Relaxed structures: Cd(0001) on HfO2(210) (polar orthorhombic hafnia structure)

The metal film is strained to fit the substrate, and the learned potential PET-MAD placed it. DFT then relaxed the substrate's upper half and the film's two nearest planes, with the rest of the film rigid.

The strained film alone (32 Cd atoms), relaxed in r2SCAN+rVV10:
32
Lattice="0 5.0449 0 -11.3171 0 0 0 0 31.1897" pbc="T T F"
Cd -8.827 0.776 16.738
Cd -6.004 0.777 16.696
Cd -3.174 0.779 16.716
Cd -0.342 0.781 16.687
Cd -7.415 3.299 16.69
Cd -4.583 3.3 16.736
Cd -1.755 3.302 16.701
Cd -10.239 3.3 16.787
Cd -10.251 1.623 19.574
Cd -7.417 1.626 19.557
Cd -4.589 1.624 19.567
Cd -1.759 1.625 19.559
Cd -8.836 4.147 19.575
Cd -6.007 4.148 19.553
Cd -3.177 4.148 19.559
Cd -0.352 4.15 19.559
Cd -8.828 0.816 22.41
Cd -5.998 0.816 22.41
Cd -3.169 0.816 22.41
Cd -0.34 0.816 22.41
Cd -10.242 3.338 22.41
Cd -7.413 3.338 22.41
Cd -4.584 3.338 22.41
Cd -1.754 3.338 22.41
Cd -10.242 1.657 25.196
Cd -7.413 1.657 25.196
Cd -4.584 1.657 25.196
Cd -1.754 1.657 25.196
Cd -8.828 4.179 25.196
Cd -5.998 4.179 25.196
Cd -3.169 4.179 25.196
Cd -0.34 4.179 25.196

The substrate's slab alone (16 Hf and 32 O atoms), relaxed in r2SCAN+rVV10:
48
Lattice="0 5.0449 0 -11.3171 0 0 0 0 31.1897" pbc="T T F"
O -1.118 0.884 5.508
O -6.917 1.157 5.5
Hf -5.376 0.134 6.146
O -3.789 1.349 6.277
Hf -11.105 2.067 6.302
O -9.489 0.938 6.467
O -3.675 3.916 6.505
O -9.479 3.449 6.583
Hf -7.842 2.287 6.874
O -6.132 3.438 6.861
Hf -2.191 0.112 7.007
O -0.951 3.43 7.223
Hf -4.301 2.605 7.928
O -5.636 0.897 7.959
O -0.269 0.979 8.012
Hf -9.731 4.888 8.193
O -8.145 1.214 8.583
O -2.804 1.268 8.686
O -8.065 3.75 8.79
O -2.764 3.77 8.994
Hf -1.077 2.526 9.221
O -10.512 3.243 9.258
Hf -6.578 0.004 9.523
O -5.469 3.215 9.529
O -9.978 0.719 10.227
Hf -8.824 2.461 10.269
Hf -2.938 0.076 10.544
O -4.855 0.732 10.539
O -1.276 1.29 10.828
O -7.314 1.208 11.026
O -1.254 3.833 11.115
O -7.239 3.716 11.227
Hf -5.631 2.382 11.606
O -9.746 3.425 11.828
O -3.779 3.546 11.771
Hf -11.071 0.096 11.896
O -3.114 0.966 12.556
Hf -1.872 2.673 12.795
O -9.25 0.923 12.906
Hf -7.524 4.81 12.918
O -5.9 0.946 13.217
O -0.392 1.417 13.306
O -5.874 3.48 13.33
O -0.257 3.894 13.53
Hf -4.266 4.628 13.467
Hf -9.996 2.667 13.642
O -2.933 3.461 14.286
O -8.461 3.691 14.293

The strained film alone (32 Cd atoms), relaxed in r2SCAN+rVV10:
32
Lattice="0 5.0449 0 -11.3171 0 0 0 0 31.1897" pbc="T T F"
Cd -10.332 2.4 16.065
Cd -7.502 2.4 16.065
Cd -4.673 2.4 16.065
Cd -1.844 2.4 16.065
Cd -8.917 4.923 16.065
Cd -6.088 4.923 16.065
Cd -3.258 4.923 16.065
Cd -0.429 4.923 16.065
Cd -10.334 0.717 18.92
Cd -7.505 0.717 18.92
Cd -4.676 0.717 18.92
Cd -1.846 0.717 18.92
Cd -8.92 3.239 18.92
Cd -6.09 3.239 18.92
Cd -3.261 3.239 18.92
Cd -0.432 3.239 18.92
Cd -10.33 2.421 21.761
Cd -7.5 2.421 21.761
Cd -4.671 2.421 21.761
Cd -1.842 2.421 21.761
Cd -8.915 4.944 21.761
Cd -6.086 4.944 21.761
Cd -3.257 4.944 21.761
Cd -0.427 4.944 21.761
Cd -10.33 0.74 24.546
Cd -7.5 0.74 24.546
Cd -4.671 0.74 24.546
Cd -1.842 0.74 24.546
Cd -8.915 3.262 24.546
Cd -6.086 3.262 24.546
Cd -3.257 3.262 24.546
Cd -0.427 3.262 24.546
